Relaxed structures from a DFT study of a Ga dangling bond (backed by three N) near the interface of SiO2 on the polar faces of GaN

They can include metastable forms and reference structures, such as a clean host or a free molecule. Learned potentials proposed many of the starting structures, and made any amorphous part.

A reaction's end (Ga79H8N75O74Si33), relaxed in r2SCAN:
269
Lattice="11.4786 0 0 -0.4415 11.4701 0 0.483 -0.349 25.1699" pbc="T T T"
N 2.311 8.925 0.425
N 8.472 7.28 0.506
N 4.612 11.194 0.588
N 9.397 4.26 0.693
N 6.265 4.961 0.732
N 3.237 5.813 0.709
N 0.129 6.555 0.715
N 5.426 8.095 0.676
N 1.906 0.54 0.841
N 1.028 3.55 0.84
N 10.726 9.643 0.818
N 7.74 10.433 0.831
N 10.332 1.265 0.896
N 7.216 2.004 0.881
N 4.131 2.804 0.952
Ga 10.269 7.815 1.249
Ga 4.087 9.43 1.203
Ga 3.74 0.965 1.335
Ga 8.031 5.509 1.262
Ga 1.893 7.14 1.255
Ga 7.215 8.629 1.319
Ga 1.044 10.169 1.314
Ga 6.777 0.193 1.371
Ga 8.996 2.509 1.427
Ga 2.782 4.076 1.428
Ga 11.137 4.816 1.359
Ga 5.016 6.283 1.36
Ga 0.581 1.785 1.489
Ga 5.903 3.267 1.513
Ga 9.472 10.968 1.486
N 1.921 7.129 3.235
N 10.275 7.86 3.239
N 4.117 9.4 3.204
N 6.782 0.205 3.333
N 3.708 0.974 3.315
N 11.17 4.806 3.317
N 8.087 5.577 3.252
N 5.014 6.338 3.301
N 7.218 8.619 3.271
N 1.046 10.152 3.275
N 0.609 1.764 3.407
N 8.979 2.521 3.378
N 5.902 3.273 3.425
N 2.794 4.062 3.361
N 9.444 10.929 3.408
Ga 1.94 0.464 3.947
Ga 3.243 5.859 3.935
Ga 0.145 6.608 3.894
Ga 8.534 7.343 3.933
Ga 5.441 8.132 3.909
Ga 2.376 8.896 3.916
Ga 10.765 9.624 3.944
Ga 4.574 11.162 3.943
Ga 10.316 1.255 4.014
Ga 7.224 1.983 4.005
Ga 4.118 2.763 3.983
Ga 1.027 3.558 3.99
Ga 9.401 4.319 3.964
Ga 6.344 5.08 3.972
Ga 7.664 10.399 3.963
N 1.934 0.471 5.898
N 7.223 1.999 5.943
N 4.129 2.78 5.929
N 1.036 3.55 5.923
N 9.407 4.32 5.918
N 6.344 5.085 5.92
N 3.266 5.858 5.881
N 0.161 6.612 5.866
N 8.543 7.358 5.901
N 5.466 8.133 5.881
N 2.389 8.904 5.876
N 10.777 9.645 5.901
N 7.675 10.407 5.919
N 4.588 11.17 5.906
N 10.325 1.251 5.955
Ga 3.696 0.981 6.524
Ga 2.803 4.081 6.523
Ga 11.184 4.825 6.521
Ga 1.936 7.12 6.504
Ga 10.309 7.874 6.535
Ga 1.062 10.165 6.54
Ga 9.448 10.921 6.546
Ga 6.797 0.213 6.56
Ga 0.629 1.754 6.557
Ga 8.989 2.525 6.559
Ga 5.908 3.298 6.551
Ga 8.093 5.587 6.591
Ga 5.026 6.357 6.561
Ga 7.225 8.633 6.561
Ga 4.152 9.392 6.553
N 1.954 7.123 8.442
N 6.817 0.221 8.514
N 3.705 0.995 8.465
N 0.657 1.755 8.511
N 8.99 2.516 8.496
N 5.915 3.309 8.502
N 2.798 4.104 8.453
N 11.185 4.819 8.462
N 5.045 6.356 8.527
N 10.306 7.89 8.502
N 7.239 8.645 8.53
N 4.173 9.392 8.525
N 1.079 10.175 8.504
N 9.47 10.931 8.499
N 8.085 5.583 8.561
Ga 4.113 2.814 9.039
Ga 0.193 6.603 9.041
Ga 10.346 1.264 9.105
Ga 7.224 2.02 9.15
Ga 1.053 3.571 9.113
Ga 9.432 4.29 9.142
Ga 2.385 8.879 9.126
Ga 10.799 9.676 9.137
Ga 4.593 11.215 9.093
Ga 1.978 0.475 9.178
Ga 6.315 5.066 9.246
Ga 3.268 5.861 9.159
Ga 8.539 7.364 9.175
Ga 5.502 8.111 9.204
Ga 7.717 10.428 9.177
N 4.064 2.853 10.923
N 10.389 1.281 11.025
N 0.207 6.622 10.951
N 4.585 11.239 11.05
N 7.196 2.018 11.108
N 1.029 3.592 11.065
N 9.425 4.255 11.069
N 3.275 5.878 11.076
N 2.429 8.877 11.077
N 10.851 9.653 11.136
N 7.783 10.449 11.122
N 2.02 0.474 11.187
N 8.55 7.361 11.183
N 5.527 8.133 11.23
N 6.281 5.046 11.273
Ga 10.364 7.847 11.45
Ga 4.185 9.443 11.473
Ga 0.664 1.799 11.614
Ga 11.179 4.875 11.645
Ga 6.828 0.222 11.722
Ga 3.808 1.129 11.703
Ga 8.997 2.474 11.738
Ga 5.786 3.195 11.721
Ga 2.798 4.113 11.743
Ga 9.565 10.984 11.738
Ga 8.106 5.514 11.772
Ga 1.935 7.09 11.805
Ga 1.151 10.127 11.848
Ga 7.297 8.707 11.906
Ga 4.95 6.354 11.964
O 4.892 2.057 13.178
H 2.775 4.027 13.268
H 1.758 6.991 13.307
O 11.048 5.465 13.357
O 6.012 11.145 13.387
O 10.573 -0.119 13.462
O 1.079 1.648 13.529
O 8.857 1.913 13.469
O 8.373 5.287 13.527
O 1.354 9.737 13.608
O 7.405 8.943 13.715
H 0.548 0.871 13.834
O 4.725 6.403 13.789
H 1.043 2.342 14.232
Si 9.768 5.399 14.317
Si 9.575 0.793 14.385
Si 6.871 10.29 14.454
Si 4.931 2.4 14.79
O 6.075 3.568 14.88
Si 2.246 9.48 14.917
O 3.343 10.687 14.947
O 3.077 8.086 14.965
O 8.083 11.22 15.034
Si 3.853 6.669 15.127
O 3.469 2.913 15.285
O 9.921 4.117 15.279
O 2.733 5.467 15.33
O 9.711 6.726 15.276
O 10.495 1.542 15.515
O 5.352 1.144 15.709
O 0.906 3.357 15.651
O 5.823 10.075 15.684
Si 2.425 3.986 15.909
O 7.397 5.744 16.006
Si 4.554 11.045 15.967
Si 10.801 3.045 16.062
Si 6.784 4.234 16.186
O 1.362 9.559 16.253
Si 8.559 6.845 16.4
O 4.736 6.738 16.529
O 8.165 8.418 16.615
O 7.847 3.184 16.802
O 10.371 9.907 16.892
O 5.584 4.39 17.273
O 2.528 4.035 17.496
Si 0.379 9.616 17.504
Si 8.897 9.583 17.492
O 4.056 10.816 17.484
O 10.329 3.122 17.625
O 7.923 10.857 17.727
Si 5.231 5.876 17.836
O 9.101 6.384 17.86
Si 8.762 3.087 18.145
O 0.439 8.204 18.32
O 0.839 10.828 18.502
O 6.569 6.355 18.671
O 8.466 1.715 18.925
Si 2.663 4.829 18.885
O 4.011 5.736 18.886
Si 4.728 -0.168 19.01
Si 7.866 0.221 19.039
O 9.257 9.112 19.009
O 8.333 4.3 19.142
O 1.388 5.8 19.095
Si 8.109 5.911 19.058
O 6.276 0.24 19.16
O 3.872 1.188 19.254
Si 0.934 7.281 19.561
O 2.744 3.643 19.961
O 3.869 10.075 20
Si 1.079 -0.169 20.051
O 2.234 7.973 20.227
Si 3.027 2.096 20.304
Si 9.33 10.05 20.339
O 1.574 1.343 20.362
O 8.565 6.588 20.448
O 7.996 10.955 20.374
O 10.551 11.11 20.39
O 11.199 7.077 20.634
Si 2.753 9.34 20.923
O 1.483 10.338 21.031
Si 9.743 7.332 21.28
O 9.48 8.921 21.467
O 3.925 2.225 21.643
O 5.345 0.093 22.312
O 3.203 8.947 22.439
Si 4.83 1.536 22.777
O 9.649 6.764 22.819
O 5.73 9.026 23.387
O 6.054 2.303 23.526
O 4.925 4.53 23.498
O 11.082 4.64 23.531
O 1.09 7.723 23.526
O 9.79 2.286 23.612
O 8.374 4.463 23.624
O 2.337 5.122 23.552
O 6.982 6.626 23.649
O 1.137 1.259 23.723
O 7.806 -0.186 23.784
O 4.291 6.976 23.792
O 8.337 8.697 23.819
Si 2.278 8.762 23.776
O 9.931 10.714 23.805
Ga 5.617 10.769 23.756
O 3.715 1.107 23.944
Ga 6.613 4.064 23.948
Ga 0.764 5.962 23.922
Si 8.536 7.11 23.938
O 1.665 10.275 23.86
Si 9.805 3.827 24.037
Ga 10.873 0.955 24.092
Si 3.788 5.451 24.082
Si 5.747 7.629 24.075
Si 8.465 10.233 24.228
Si 2.329 0.351 24.253
H 7.677 1.623 25.024
H 1.518 3.151 24.986
H 11.154 9.411 24.971
H 4.69 2.48 25.106

A reaction's end (Ga79H8N75O74Si33), relaxed in r2SCAN:
269
Lattice="11.4786 0 0 -0.4415 11.4701 0 0.483 -0.349 25.1699" pbc="T T T"
N 2.287 8.906 0.438
N 8.45 7.263 0.495
N 4.584 11.167 0.596
N 9.366 4.242 0.695
N 6.236 4.941 0.741
N 3.211 5.793 0.715
N 0.105 6.538 0.713
N 5.4 8.067 0.683
N 1.876 0.518 0.846
N 0.998 3.529 0.844
N 10.697 9.622 0.82
N 7.71 10.405 0.823
N 10.301 1.247 0.899
N 7.181 1.983 0.89
N 4.098 2.784 0.961
Ga 10.24 7.794 1.246
Ga 4.062 9.404 1.216
Ga 3.71 0.942 1.339
Ga 8 5.495 1.26
Ga 1.867 7.118 1.264
Ga 7.187 8.604 1.319
Ga 1.014 10.148 1.32
Ga 6.749 0.167 1.374
Ga 8.961 2.49 1.427
Ga 2.751 4.056 1.435
Ga 11.108 4.797 1.358
Ga 4.985 6.261 1.373
Ga 0.551 1.763 1.492
Ga 5.868 3.246 1.524
Ga 9.438 10.946 1.483
N 1.884 7.105 3.245
N 10.235 7.836 3.236
N 4.08 9.376 3.219
N 6.739 0.179 3.335
N 3.671 0.953 3.322
N 11.131 4.784 3.315
N 8.041 5.56 3.25
N 4.972 6.317 3.316
N 7.174 8.596 3.273
N 1.01 10.129 3.279
N 0.57 1.739 3.41
N 8.934 2.499 3.378
N 5.856 3.256 3.437
N 2.756 4.041 3.366
N 9.4 10.905 3.406
Ga 0.105 6.585 3.897
Ga 8.491 7.323 3.932
Ga 5.402 8.109 3.928
Ga 2.337 8.872 3.928
Ga 10.726 9.602 3.937
Ga 1.904 0.44 3.951
Ga 10.272 1.232 4.007
Ga 7.174 1.959 4.003
Ga 4.072 2.742 4
Ga 0.988 3.536 3.987
Ga 9.355 4.303 3.953
Ga 6.301 5.061 3.986
Ga 3.202 5.834 3.951
Ga 7.618 10.373 3.967
Ga 4.532 11.14 3.954
N 1.892 0.446 5.9
N 10.269 1.226 5.949
N 7.155 1.973 5.939
N 0.992 3.524 5.916
N 9.347 4.309 5.902
N 6.289 5.069 5.939
N 3.214 5.829 5.901
N 0.112 6.585 5.87
N 8.491 7.342 5.896
N 5.415 8.106 5.908
N 2.342 8.88 5.891
N 10.735 9.622 5.889
N 7.615 10.379 5.924
N 4.534 11.148 5.921
N 4.069 2.76 5.951
Ga 0.581 1.729 6.538
Ga 8.921 2.512 6.522
Ga 11.13 4.787 6.504
Ga 1.886 7.095 6.515
Ga 10.256 7.855 6.527
Ga 1.01 10.146 6.547
Ga 9.396 10.885 6.528
Ga 6.742 0.188 6.572
Ga 3.646 0.958 6.551
Ga 5.85 3.279 6.561
Ga 2.742 4.059 6.556
Ga 8.041 5.58 6.598
Ga 4.964 6.332 6.593
Ga 7.179 8.604 6.585
Ga 4.102 9.372 6.573
N 8.899 2.51 8.445
N 11.122 4.754 8.434
N 6.752 0.197 8.533
N 3.648 0.973 8.502
N 0.592 1.718 8.484
N 5.845 3.296 8.512
N 2.716 4.081 8.502
N 1.892 7.101 8.457
N 10.253 7.872 8.478
N 1.024 10.165 8.512
N 9.411 10.88 8.472
N 8.026 5.591 8.568
N 4.957 6.329 8.574
N 7.191 8.609 8.562
N 4.118 9.374 8.552
Ga 10.254 1.24 8.992
Ga 0.103 6.551 8.986
Ga 7.157 2.007 9.144
Ga 4.05 2.799 9.072
Ga 0.966 3.505 9.144
Ga 9.358 4.272 9.106
Ga 2.319 8.867 9.122
Ga 4.535 11.193 9.138
Ga 1.905 0.469 9.198
Ga 3.176 5.838 9.217
Ga 8.531 7.357 9.242
Ga 5.448 8.089 9.226
Ga 10.75 9.636 9.153
Ga 7.663 10.402 9.175
Ga 6.264 5.051 9.255
N 10.216 1.263 10.869
N 0.1 6.5 10.85
N 3.996 2.849 10.958
N 9.334 4.246 11.024
N 7.118 2.014 11.102
N 0.913 3.45 11.122
N 2.343 8.871 11.085
N 10.821 9.646 11.138
N 7.73 10.43 11.129
N 4.524 11.207 11.126
N 1.941 0.495 11.225
N 3.137 5.866 11.202
N 6.226 5.04 11.273
N 8.58 7.367 11.255
N 5.47 8.113 11.252
Ga 4.103 9.4 11.509
Ga 11.092 4.789 11.599
Ga 9.536 10.992 11.638
Ga 6.785 0.218 11.726
Ga 3.741 1.124 11.744
Ga 0.436 1.629 11.655
Ga 8.916 2.48 11.678
Ga 5.725 3.192 11.745
Ga 1.737 7.119 11.666
Ga 10.46 7.821 11.702
Ga 2.671 4.032 11.802
Ga 8.063 5.522 11.771
Ga 7.272 8.682 11.912
Ga 1.093 10.16 11.9
Ga 4.902 6.329 11.972
O 11.018 0.374 13.139
O 0.505 7.739 13.057
O 4.865 2.081 13.212
H 2.63 3.91 13.321
O 9.058 2.079 13.447
O 11.058 5.291 13.358
O 6.675 -0.039 13.484
O 8.372 5.226 13.514
H 0.305 6.985 13.643
O 1.685 10.152 13.604
O 7.318 9.008 13.708
O 4.826 6.31 13.797
H 9.606 8.988 13.934
H 10.336 9.144 13.939
Si 9.908 0.964 14.241
Si 9.758 5.309 14.31
Si 7.097 10.452 14.42
O 3.085 8.042 14.626
O 8.558 11.161 14.696
Si 4.951 2.454 14.819
O 6.115 3.609 14.872
Si 2.459 9.537 14.862
O 3.722 10.534 15.001
Si 3.896 6.687 15.061
O 9.775 6.694 15.201
O 3.496 2.984 15.299
O 9.892 4.104 15.347
O 2.742 5.536 15.276
O 10.68 1.602 15.51
O 5.367 1.237 15.787
O 0.931 3.548 15.78
O 6.229 10.37 15.796
Si 2.462 4.068 15.919
O 7.46 5.809 15.978
Si 4.805 11.106 16.042
Si 10.884 3.103 16.104
Si 6.823 4.301 16.166
O 1.595 9.497 16.22
Si 8.66 6.878 16.36
O 4.732 6.868 16.483
O 8.357 8.475 16.567
O 7.844 3.241 16.83
O 10.598 9.887 16.858
O 5.609 4.523 17.224
O 2.697 4.17 17.488
Si 0.6 9.578 17.472
Si 9.114 9.616 17.463
O 4.249 10.794 17.524
O 10.355 3.147 17.651
O 8.213 10.949 17.697
Si 5.289 6.013 17.786
O 9.191 6.41 17.821
Si 8.79 3.149 18.152
O 0.606 8.166 18.291
O 1.07 10.781 18.474
O 6.653 6.483 18.588
O 8.505 1.786 18.95
Si 2.824 4.9 18.901
O 4.114 5.89 18.888
Si 8.056 0.243 19.022
Si 8.168 5.988 19.016
O 9.432 9.126 18.983
Si 4.916 -0.219 19.06
O 8.357 4.376 19.137
O 6.474 0.139 19.165
O 1.516 5.798 19.202
O 4.09 1.152 19.326
Si 1.027 7.287 19.595
O 3.011 3.674 19.916
Si 1.268 -0.126 19.987
O 4.047 10.009 20.03
O 1.698 1.422 20.2
Si 3.181 2.116 20.271
O 2.27 8.039 20.299
Si 9.516 10.065 20.315
O 10.753 11.103 20.338
O 8.609 6.674 20.406
O 8.207 10.998 20.354
O 11.252 7.073 20.619
Si 2.876 9.382 20.967
O 1.706 10.497 21.043
Si 9.802 7.353 21.27
O 9.615 8.952 21.464
O 3.937 2.226 21.691
O 5.35 0.077 22.32
O 3.246 8.976 22.502
Si 4.829 1.509 22.809
O 9.648 6.757 22.796
O 5.744 9 23.398
O 4.91 4.506 23.505
O 11.06 4.628 23.538
O 1.105 7.694 23.508
O 6.042 2.274 23.576
O 9.771 2.273 23.611
O 8.353 4.451 23.625
O 2.321 5.09 23.555
O 6.973 6.609 23.648
O 1.12 1.244 23.725
O 7.784 -0.201 23.789
O 4.277 6.95 23.795
Si 2.268 8.749 23.793
O 8.345 8.683 23.787
Ga 5.599 10.738 23.769
O 9.913 10.706 23.81
Ga 0.754 5.942 23.923
Si 8.53 7.096 23.918
O 1.611 10.245 23.873
O 3.703 1.054 23.956
Si 9.783 3.812 24.04
Ga 6.596 4.045 23.963
Ga 10.854 0.944 24.096
Si 3.771 5.427 24.087
Si 5.733 7.601 24.082
Si 8.446 10.215 24.22
Si 2.301 0.322 24.255
H 7.631 1.604 25.033
H 1.492 3.129 24.99
H 11.129 9.395 24.973
H 4.664 2.464 25.116

A reaction's end (Ga79H8N75O74Si33), relaxed in r2SCAN:
269
Lattice="11.4786 0 0 -0.4415 11.4701 0 0.483 -0.349 25.1699" pbc="T T T"
N 2.317 8.869 0.423
N 8.474 7.223 0.507
N 4.613 11.137 0.594
N 9.398 4.203 0.691
N 6.267 4.904 0.734
N 3.239 5.756 0.708
N 0.131 6.501 0.71
N 5.427 8.036 0.676
N 1.905 0.483 0.842
N 1.028 3.491 0.841
N 10.726 9.585 0.819
N 7.74 10.379 0.839
N 10.333 1.209 0.896
N 7.216 1.947 0.886
N 4.13 2.746 0.957
Ga 10.269 7.757 1.248
Ga 4.088 9.371 1.205
Ga 3.737 0.906 1.338
Ga 8.032 5.453 1.26
Ga 1.895 7.085 1.253
Ga 7.215 8.572 1.318
Ga 1.046 10.11 1.309
Ga 6.776 0.137 1.378
Ga 8.996 2.452 1.428
Ga 2.781 4.019 1.427
Ga 11.139 4.76 1.355
Ga 5.016 6.226 1.359
Ga 0.581 1.726 1.492
Ga 5.901 3.209 1.514
Ga 9.473 10.912 1.489
N 8.082 5.517 3.248
N 1.918 7.071 3.236
N 10.27 7.799 3.238
N 4.112 9.34 3.207
N 6.776 0.144 3.338
N 3.7 0.912 3.32
N 11.167 4.745 3.314
N 5.01 6.279 3.3
N 7.212 8.56 3.271
N 1.042 10.093 3.272
N 0.603 1.701 3.412
N 8.975 2.459 3.38
N 5.895 3.213 3.427
N 2.788 4.001 3.361
N 9.44 10.87 3.412
Ga 3.238 5.798 3.932
Ga 0.14 6.547 3.892
Ga 8.527 7.282 3.93
Ga 5.436 8.074 3.909
Ga 2.37 8.838 3.918
Ga 10.762 9.564 3.94
Ga 4.567 11.101 3.946
Ga 1.933 0.4 3.953
Ga 10.31 1.193 4.021
Ga 7.217 1.923 4.004
Ga 4.11 2.701 3.985
Ga 1.021 3.497 3.988
Ga 9.395 4.261 3.958
Ga 6.34 5.02 3.97
Ga 7.659 10.338 3.965
N 1.921 0.403 5.909
N 7.21 1.936 5.942
N 4.114 2.712 5.933
N 1.025 3.483 5.922
N 9.396 4.261 5.909
N 6.336 5.023 5.917
N 3.259 5.792 5.878
N 0.152 6.547 5.865
N 8.528 7.294 5.895
N 5.454 8.074 5.88
N 2.377 8.85 5.882
N 10.77 9.58 5.894
N 7.665 10.344 5.921
N 4.577 11.109 5.91
N 10.314 1.185 5.969
Ga 3.683 0.912 6.532
Ga 8.972 2.472 6.549
Ga 5.895 3.237 6.545
Ga 2.79 4.017 6.521
Ga 11.171 4.757 6.514
Ga 1.931 7.06 6.494
Ga 10.293 7.813 6.528
Ga 9.441 10.843 6.549
Ga 6.786 0.149 6.562
Ga 0.621 1.692 6.561
Ga 8.084 5.526 6.594
Ga 5.019 6.296 6.553
Ga 7.214 8.569 6.564
Ga 4.142 9.33 6.558
Ga 1.04 10.1 6.559
N 1.953 7.065 8.428
N 6.8 0.158 8.517
N 3.681 0.917 8.481
N 0.643 1.69 8.53
N 8.966 2.468 8.485
N 5.892 3.247 8.491
N 2.778 4.034 8.454
N 11.168 4.741 8.455
N 5.038 6.297 8.514
N 10.283 7.821 8.479
N 7.224 8.579 8.528
N 4.16 9.332 8.533
N 1.042 10.109 8.537
N 9.465 10.837 8.502
N 8.072 5.517 8.563
Ga 10.303 1.187 9.047
Ga 4.097 2.742 9.034
Ga 0.172 6.543 8.991
Ga 7.201 1.963 9.138
Ga 1.035 3.513 9.123
Ga 3.268 5.793 9.134
Ga 2.369 8.824 9.12
Ga 4.582 11.15 9.11
Ga 1.956 0.403 9.193
Ga 9.418 4.236 9.155
Ga 6.297 5.003 9.241
Ga 8.532 7.303 9.194
Ga 5.491 8.047 9.208
Ga 10.771 9.562 9.208
Ga 7.703 10.359 9.174
N 4.045 2.768 10.911
N 0.219 6.553 10.861
N 10.31 1.2 10.952
N 7.17 1.969 11.088
N 0.995 3.515 11.112
N 9.415 4.217 11.106
N 3.286 5.801 11.052
N 2.401 8.844 11.08
N 7.767 10.389 11.116
N 4.565 11.176 11.079
N 8.509 7.29 11.164
N 5.506 8.074 11.235
N 10.811 9.501 11.223
N 1.976 0.421 11.291
N 6.239 4.978 11.258
Ga 0.561 1.69 11.497
Ga 4.164 9.377 11.485
Ga 1.933 7.033 11.626
Ga 6.828 0.173 11.713
Ga 3.801 1.072 11.737
Ga 8.965 2.424 11.71
Ga 5.76 3.135 11.718
Ga 2.805 4.039 11.748
Ga 11.163 4.883 11.655
Ga 10.338 7.629 11.673
Ga 9.554 10.903 11.741
Ga 8.046 5.467 11.774
Ga 7.289 8.645 11.897
Ga 1.09 10.049 11.924
Ga 4.935 6.297 11.991
O 10.519 6.157 13.053
O 4.889 2.027 13.191
O 10.741 0.048 13.337
H 2.955 3.939 13.26
O 1.772 6.557 13.348
O 8.865 1.919 13.443
O 6.103 11.196 13.414
H 0.531 4.103 13.543
H 0.908 4.757 13.542
O 8.139 5.288 13.571
O 1.429 9.593 13.645
O 7.448 8.942 13.697
O 4.755 6.431 13.814
H 1.122 7.046 13.857
Si 9.703 0.847 14.322
Si 9.549 5.607 14.262
Si 6.979 10.314 14.442
Si 4.923 2.389 14.804
O 5.997 3.621 14.892
O 3.429 10.665 14.948
O 8.273 11.183 14.949
O 10.126 4.279 14.978
Si 2.316 9.471 14.979
O 3.117 8.077 15.111
Si 3.892 6.654 15.171
O 3.452 2.826 15.324
O 9.569 6.836 15.315
O 10.525 1.677 15.453
O 2.865 5.405 15.458
O 5.417 1.154 15.711
O 5.944 10.125 15.691
O 0.944 3.467 15.783
Si 10.838 3.19 15.952
Si 2.481 3.938 16.005
Si 4.643 11.051 15.966
O 7.344 5.791 16.056
Si 6.728 4.274 16.189
O 1.402 9.633 16.287
Si 8.46 6.92 16.476
O 4.798 6.76 16.566
O 7.846 3.239 16.718
O 8.091 8.489 16.693
O 10.383 9.887 16.874
O 5.586 4.401 17.336
O 10.284 3.324 17.486
Si 0.386 9.622 17.514
Si 8.91 9.637 17.511
O 4.139 10.827 17.485
O 2.638 3.957 17.594
O 7.965 10.931 17.721
Si 5.233 5.898 17.883
O 9.073 6.451 17.898
Si 8.76 3.163 18.066
O 0.457 8.185 18.287
O 0.806 10.817 18.545
O 6.559 6.393 18.727
O 8.52 1.783 18.857
Si 2.694 4.823 18.941
O 4.014 5.771 18.934
Si 4.777 -0.146 19.014
Si 7.909 0.298 19.029
O 9.296 9.186 19.028
O 8.304 4.329 19.107
O 1.405 5.793 19.116
Si 8.095 5.939 19.091
O 6.317 0.306 19.174
O 3.889 1.193 19.26
Si 0.948 7.287 19.549
O 3.924 10.082 19.995
Si 1.104 -0.153 20.089
O 2.783 3.67 20.055
O 2.24 8.01 20.202
Si 3.052 2.102 20.323
O 1.589 1.369 20.361
Si 9.35 10.095 20.376
O 8.044 11.044 20.371
O 8.572 6.588 20.484
O 10.594 11.12 20.497
O 11.205 7.119 20.625
Si 2.798 9.352 20.916
O 1.559 10.385 21.054
Si 9.753 7.35 21.293
O 9.449 8.933 21.482
O 3.952 2.182 21.662
O 5.361 0.042 22.322
O 3.225 8.916 22.43
Si 4.846 1.482 22.792
O 9.677 6.756 22.826
O 5.733 8.971 23.389
O 6.065 2.248 23.55
O 4.934 4.478 23.498
O 11.082 4.593 23.529
O 1.117 7.664 23.509
O 9.795 2.234 23.611
O 8.382 4.42 23.622
O 2.341 5.06 23.553
O 6.989 6.571 23.646
O 1.141 1.201 23.722
O 7.809 -0.238 23.792
O 4.293 6.921 23.79
O 8.327 8.645 23.835
Si 2.296 8.709 23.763
Ga 5.621 10.711 23.766
O 9.933 10.658 23.815
O 3.722 1.045 23.95
Ga 0.771 5.91 23.917
Si 8.543 7.059 23.939
O 1.668 10.215 23.864
Si 9.809 3.775 24.035
Ga 6.621 4.014 23.951
Ga 10.876 0.901 24.091
Si 3.792 5.395 24.08
Si 5.752 7.572 24.074
Si 8.466 10.18 24.238
Si 2.332 0.293 24.252
H 7.673 1.565 25.03
H 1.519 3.09 24.987
H 11.153 9.355 24.972
H 4.691 2.422 25.112
